Relaxed structures: Pnnm Ti2Se(110) on F-43m AlP(110)

2 cells of Ti2Se(110) on 6 of AlP(110), with [001] along [1-1-2]; the film is strained by +1.6% and −2.5% in the plane and +0.5% along its normal. The learned potential PET-MAD placed the film on the substrate, for up to three pairs of terminations. DFT then relaxed up to 6 Å on each side of the interface, with the rest of the substrate held and the rest of the film rigid, and the same atoms of each slab alone.

The interface (60 Al, 60 P, 48 Se and 96 Ti atoms), relaxed in r2SCAN+rVV10:
264
Lattice="3.8633 5.4636 0 -15.4534 10.9272 0 0 0 50.4" pbc="T T F"
P -0.005 1.223 6.838
P -7.732 6.686 6.838
P -3.868 6.686 6.838
P -0.005 6.686 6.838
P -11.595 12.15 6.838
P -7.732 12.15 6.838
Al -1.936 2.326 7.445
Al -9.663 7.79 7.445
Al -5.799 7.79 7.445
Al -1.936 7.79 7.445
Al -13.526 13.253 7.445
Al -9.663 13.253 7.445
Al -0.001 0.003 8.86
Al -7.728 5.466 8.86
Al -3.864 5.466 8.86
Al -0.001 5.466 8.86
Al -11.591 10.93 8.86
Al -7.728 10.93 8.86
P -5.797 4.099 8.954
P -1.934 4.099 8.954
P 1.93 4.099 8.954
P -13.524 9.562 8.954
P -9.66 9.562 8.954
P -5.797 9.562 8.954
P 0 1.342 10.853
Al -1.93 2.717 10.892
P -7.727 6.806 10.853
P -3.863 6.806 10.853
P 0 6.806 10.853
Al -9.657 8.181 10.892
Al -5.794 8.181 10.892
Al -1.93 8.181 10.892
P -11.59 12.269 10.853
P -7.727 12.269 10.853
Al -13.52 13.644 10.892
Al -9.657 13.644 10.892
Al 0 0 12.8
P -5.795 4.098 12.8
P -1.932 4.098 12.8
P 1.932 4.098 12.8
Al -7.727 5.464 12.8
Al -3.863 5.464 12.8
Al 0 5.464 12.8
P -13.522 9.561 12.8
P -9.658 9.561 12.8
P -5.795 9.561 12.8
Al -11.59 10.927 12.8
Al -7.727 10.927 12.8
P 0 1.366 14.731
Al -1.932 2.732 14.731
Al 1.932 2.732 14.731
P -7.727 6.83 14.731
P -3.863 6.83 14.731
P 0 6.83 14.731
Al -9.658 8.195 14.731
Al -5.795 8.195 14.731
Al -1.932 8.195 14.731
P -11.59 12.293 14.731
P -7.727 12.293 14.731
Al -9.658 13.659 14.731
Al 0 0 16.663
P -5.795 4.098 16.663
P -1.932 4.098 16.663
P 1.932 4.098 16.663
Al -7.727 5.464 16.663
Al -3.863 5.464 16.663
Al 0 5.464 16.663
P -13.522 9.561 16.663
P -9.658 9.561 16.663
P -5.795 9.561 16.663
Al -11.59 10.927 16.663
Al -7.727 10.927 16.663
P 0 1.366 18.595
Al -1.932 2.732 18.595
Al 1.932 2.732 18.595
P -7.727 6.83 18.595
P -3.863 6.83 18.595
P 0 6.83 18.595
Al -9.658 8.195 18.595
Al -5.795 8.195 18.595
Al -1.932 8.195 18.595
P -11.59 12.293 18.595
P -7.727 12.293 18.595
Al -9.658 13.659 18.595
P -9.623 9.578 20.448
P 1.895 4.111 20.494
Al 3.803 5.494 20.521
P -5.788 9.539 20.539
P -13.582 9.607 20.515
Al -11.59 10.888 20.488
Al -7.706 10.916 20.461
Al -3.822 10.876 20.52
P -1.925 4.11 20.584
Al -3.88 5.46 20.575
Al -0.015 5.515 20.56
P -1.916 9.49 20.629
P -7.745 12.556 22.173
Al -9.543 8.178 22.318
P -11.58 12.208 22.405
Al -13.466 13.599 22.358
Al -9.754 13.713 22.444
P -0.009 1.395 22.483
P -7.701 6.721 22.507
P 0.028 6.901 22.519
Al -5.815 8.162 22.475
Al -1.909 2.839 22.61
P -3.905 6.786 22.56
Al -1.985 8.187 22.697
Al -7.924 11.001 23.774
Al -11.595 16.033 24.019
P -9.595 9.556 24.131
Al 0.242 5.307 24.226
P 2.055 3.793 24.346
P -6.161 9.687 24.282
Al -4.017 10.703 24.367
Al -11.483 10.99 24.45
P -1.932 4.213 24.617
P -9.717 14.765 24.598
Al -3.72 5.813 24.761
P -2.341 9.158 24.892
Ti -8.002 9.051 26.154
Ti -6.225 11.412 26.405
Se -8.792 11.488 26.515
Se -10.627 8.511 26.641
Ti -10.87 12.882 26.596
Ti -2.314 2.884 26.722
Se -7.519 6.46 26.717
Se 0.239 2.936 26.814
Ti -0.548 5.359 26.792
Se 2.046 5.832 26.763
Ti -12.689 10.106 26.758
Ti -5.3 4.862 26.965
Ti -3.32 7.618 26.967
Se -5.493 9.005 27.023
Se -0.82 7.831 27.652
Se -2.878 5.173 27.761
Ti -10.35 10.453 28.274
Se -12.71 12.157 28.26
Se -10.801 14.883 28.25
Ti -8.477 13.215 28.357
Ti 0.022 1.068 28.501
Ti 1.959 3.848 28.463
Ti -9.129 7.559 28.606
Ti -7.24 10.285 28.597
Ti -4.336 10.342 28.816
Ti -6.282 7.571 28.9
Ti -0.834 3.741 29.121
Ti 1.098 6.486 29.141
Se -5.737 5.153 29.49
Se -3.783 7.896 29.518
Ti -3.675 3.688 29.717
Ti -1.711 6.437 29.709
Ti -12.935 10.241 29.976
Ti -11.009 12.985 29.981
Se -10.842 8.763 30.199
Se -8.927 11.485 30.199
Ti -13.836 12.939 30.59
Ti -11.901 15.666 30.593
Ti -8.403 9.075 30.963
Ti -6.477 11.815 30.968
Ti -7.443 6.354 31.147
Ti -5.506 9.093 31.152
Ti -1.239 1.992 31.364
Se -1.941 4.537 31.388
Ti 0.688 4.726 31.374
Ti -4.318 6.205 31.4
Se -0.006 7.265 31.405
Ti -2.382 8.939 31.408
Se -11.897 11.55 31.91
Se -9.965 14.281 31.91
Ti -11.348 9.114 32.69
Ti -9.417 11.846 32.69
Se 0.695 2.675 32.932
Se 2.627 5.407 32.932
Se -9.056 7.501 32.938
Se -7.125 10.233 32.938
Ti -3.793 3.801 32.95
Ti -1.862 6.533 32.95
Ti -14.126 11.088 33.086
Ti -12.194 13.82 33.086
Se -5.954 5.311 33.167
Se -4.022 8.043 33.167
Ti -6.587 7.792 33.466
Ti -4.655 10.524 33.466
Ti -1.216 4.028 34.036
Ti 0.716 6.76 34.036
Ti -9.131 9.611 34.34
Ti -7.2 12.342 34.34
Ti -11.589 11.357 34.502
Ti -9.657 14.089 34.502
Ti -4.048 6.009 34.807
Ti -2.116 8.741 34.807
Ti 1.321 2.244 35.374
Ti 3.253 4.976 35.374
Se -1.243 1.995 35.673
Se 0.688 4.727 35.673
Ti -8.533 7.146 35.757
Ti -6.601 9.878 35.757
Ti -3.406 3.503 35.886
Ti -1.475 6.235 35.886
Se -5.963 7.362 35.908
Se -4.031 10.094 35.908
Se -13.591 10.733 35.905
Se -11.659 13.465 35.905
Ti -11.309 9.122 36.153
Ti -9.377 11.854 36.153
Se -8.833 9.417 36.934
Se -6.901 12.149 36.934
Ti -0.954 3.84 37.437
Se -3.353 5.512 37.435
Ti 0.978 6.572 37.437
Se -1.422 8.243 37.435
Ti -5.969 5.325 37.484
Ti -4.037 8.056 37.484
Ti 0.226 0.949 37.718
Ti 2.158 3.681 37.718
Ti -12.374 11.891 37.901
Ti -10.443 14.623 37.901
Ti -6.893 8.031 38.264
Ti -4.961 10.763 38.264
Se -11.844 9.476 38.656
Se -9.912 12.208 38.656
Ti -9.747 8.006 38.85
Ti -7.815 10.738 38.85
Ti -3.545 3.603 39.057
Ti -1.613 6.335 39.057
Se -1.459 2.143 39.27
Se 0.473 4.875 39.27
Ti -4.499 6.332 39.774
Ti -2.568 9.063 39.774
Ti 0.957 2.479 40.09
Ti 2.888 5.211 40.09
Ti -13.558 10.694 40.246
Ti -11.626 13.426 40.246
Ti -7.281 6.256 40.542
Se -7.964 8.791 40.456
Ti -5.349 8.988 40.542
Se -6.033 11.523 40.456
Ti -10.544 10.609 40.55
Ti -8.612 13.341 40.55
Se -2.526 4.936 40.956
Se -0.594 7.668 40.956
Ti -1.987 2.509 41.712
Ti -0.055 5.24 41.712
Ti -9.931 8.131 41.893
Ti -7.999 10.863 41.893
Ti -4.78 4.485 42.016
Ti -2.849 7.217 42.016
Se 0.263 0.919 42.132
Se 2.195 3.651 42.132
Se -5.424 6.99 42.285
Se -3.493 9.722 42.285
Ti -12.683 12.124 42.375
Ti -10.751 14.855 42.375
Se -12.09 9.655 42.474
Se -10.158 12.387 42.474
Ti -7.481 8.446 42.957
Ti -5.55 11.178 42.957
Ti 0.003 3.149 43.418
Ti 1.935 5.881 43.418
Ti -2.151 4.664 43.461
Ti -0.22 7.396 43.461
Ti -9.804 10.084 43.648
Ti -7.872 12.816 43.648

The strained slab of Pnnm Ti2Se(110) alone (48 Se and 96 Ti atoms), relaxed in r2SCAN+rVV10:
144
Lattice="3.8633 5.4636 0 -15.4534 10.9272 0 0 0 30.24" pbc="T T F"
Se -10.6 8.602 6.435
Se -8.668 11.335 6.435
Ti -8.049 8.849 6.622
Ti -6.118 11.58 6.622
Se 0.149 3.059 6.718
Se 2.082 5.79 6.718
Se -7.424 6.359 6.814
Se -5.492 9.091 6.814
Ti -2.344 2.773 7.13
Ti -0.411 5.506 7.13
Ti -12.598 10.019 7.115
Ti -10.669 12.746 7.115
Ti -5.373 4.917 7.292
Ti -3.443 7.647 7.292
Se -2.883 5.204 7.612
Se -0.953 7.937 7.61
Ti -10.166 10.344 8.325
Se -12.861 12.251 8.326
Ti -8.237 13.078 8.326
Se -10.927 14.981 8.326
Ti -0.028 1.133 8.513
Ti 1.904 3.866 8.513
Ti -9.116 7.553 8.701
Ti -7.184 10.286 8.701
Ti -6.266 7.589 8.856
Ti -4.334 10.321 8.856
Ti -0.838 3.76 9.183
Ti 1.094 6.492 9.183
Ti -3.706 3.741 9.731
Se -5.768 5.191 9.668
Ti -1.775 6.473 9.731
Se -3.836 7.923 9.668
Ti -12.909 10.233 9.985
Ti -10.978 12.964 9.985
Se -10.827 8.76 10.269
Se -8.895 11.492 10.269
Ti -13.854 12.957 10.669
Ti -11.922 15.689 10.668
Ti -8.4 9.094 11.054
Ti -6.469 11.826 11.054
Ti -7.464 6.383 11.233
Ti -5.532 9.114 11.233
Ti -1.274 2.025 11.433
Se -1.974 4.569 11.433
Ti 0.658 4.756 11.433
Se -0.043 7.301 11.432
Ti -4.316 6.214 11.509
Ti -2.384 8.945 11.509
Se -11.913 11.571 11.977
Se -9.982 14.303 11.977
Ti -11.365 9.136 12.757
Ti -9.433 11.867 12.757
Se 0.679 2.696 12.999
Ti -3.81 3.822 13.017
Se 2.611 5.428 12.999
Ti -1.878 6.554 13.017
Se -9.073 7.522 13.005
Se -7.141 10.254 13.005
Se -5.97 5.332 13.234
Se -4.038 8.064 13.234
Ti -14.142 11.109 13.153
Ti -12.21 13.841 13.153
Ti -6.603 7.813 13.533
Ti -4.672 10.545 13.533
Ti -1.232 4.049 14.103
Ti 0.699 6.781 14.103
Ti -9.148 9.632 14.407
Ti -7.216 12.364 14.407
Ti -11.605 11.378 14.568
Ti -9.673 14.11 14.568
Ti -4.064 6.03 14.873
Ti -2.132 8.762 14.873
Ti 1.305 2.266 15.441
Ti 3.237 4.997 15.441
Se -1.259 2.016 15.74
Se 0.672 4.748 15.74
Ti -8.549 7.167 15.824
Ti -6.617 9.899 15.824
Ti -3.422 3.524 15.953
Ti -1.491 6.256 15.953
Se -5.979 7.383 15.975
Se -4.047 10.115 15.975
Se -13.607 10.754 15.972
Se -11.676 13.486 15.972
Ti -11.325 9.143 16.22
Ti -9.393 11.875 16.22
Se -8.849 9.438 17.001
Se -6.917 12.17 17.001
Ti -0.97 3.861 17.504
Se -3.37 5.533 17.502
Ti 0.961 6.593 17.504
Se -1.438 8.265 17.502
Ti -5.985 5.346 17.55
Ti -4.054 8.078 17.55
Ti 0.21 0.971 17.785
Ti 2.142 3.702 17.785
Ti -12.39 11.912 17.968
Ti -10.459 14.644 17.968
Ti -6.909 8.053 18.331
Ti -4.978 10.784 18.331
Se -11.86 9.498 18.723
Se -9.929 12.229 18.723
Ti -9.763 8.027 18.917
Ti -7.832 10.759 18.917
Ti -3.561 3.624 19.124
Ti -1.629 6.356 19.124
Se -1.475 2.164 19.337
Se 0.457 4.896 19.337
Ti -4.516 6.353 19.841
Ti -2.584 9.085 19.841
Ti 0.94 2.501 20.157
Ti 2.872 5.232 20.157
Ti -13.574 10.715 20.313
Ti -11.643 13.447 20.313
Se -7.981 8.813 20.523
Se -6.049 11.544 20.523
Ti -7.297 6.277 20.609
Ti -5.365 9.009 20.609
Ti -10.56 10.63 20.617
Ti -8.628 13.362 20.617
Se -2.542 4.957 21.023
Se -0.61 7.689 21.023
Ti -2.003 2.53 21.779
Ti -0.072 5.261 21.779
Ti -9.947 8.152 21.96
Ti -8.015 10.884 21.96
Ti -4.796 4.506 22.083
Ti -2.865 7.238 22.083
Se 0.247 0.941 22.199
Se 2.179 3.672 22.199
Se -5.441 7.011 22.351
Se -3.509 9.743 22.351
Ti -12.699 12.145 22.442
Ti -10.768 14.877 22.442
Se -12.106 9.676 22.541
Se -10.174 12.408 22.541
Ti -7.497 8.468 23.024
Ti -5.566 11.199 23.024
Ti -0.013 3.171 23.484
Ti -2.168 4.685 23.528
Ti 1.919 5.902 23.484
Ti -0.236 7.417 23.528
Ti -9.82 10.105 23.715
Ti -7.888 12.837 23.715
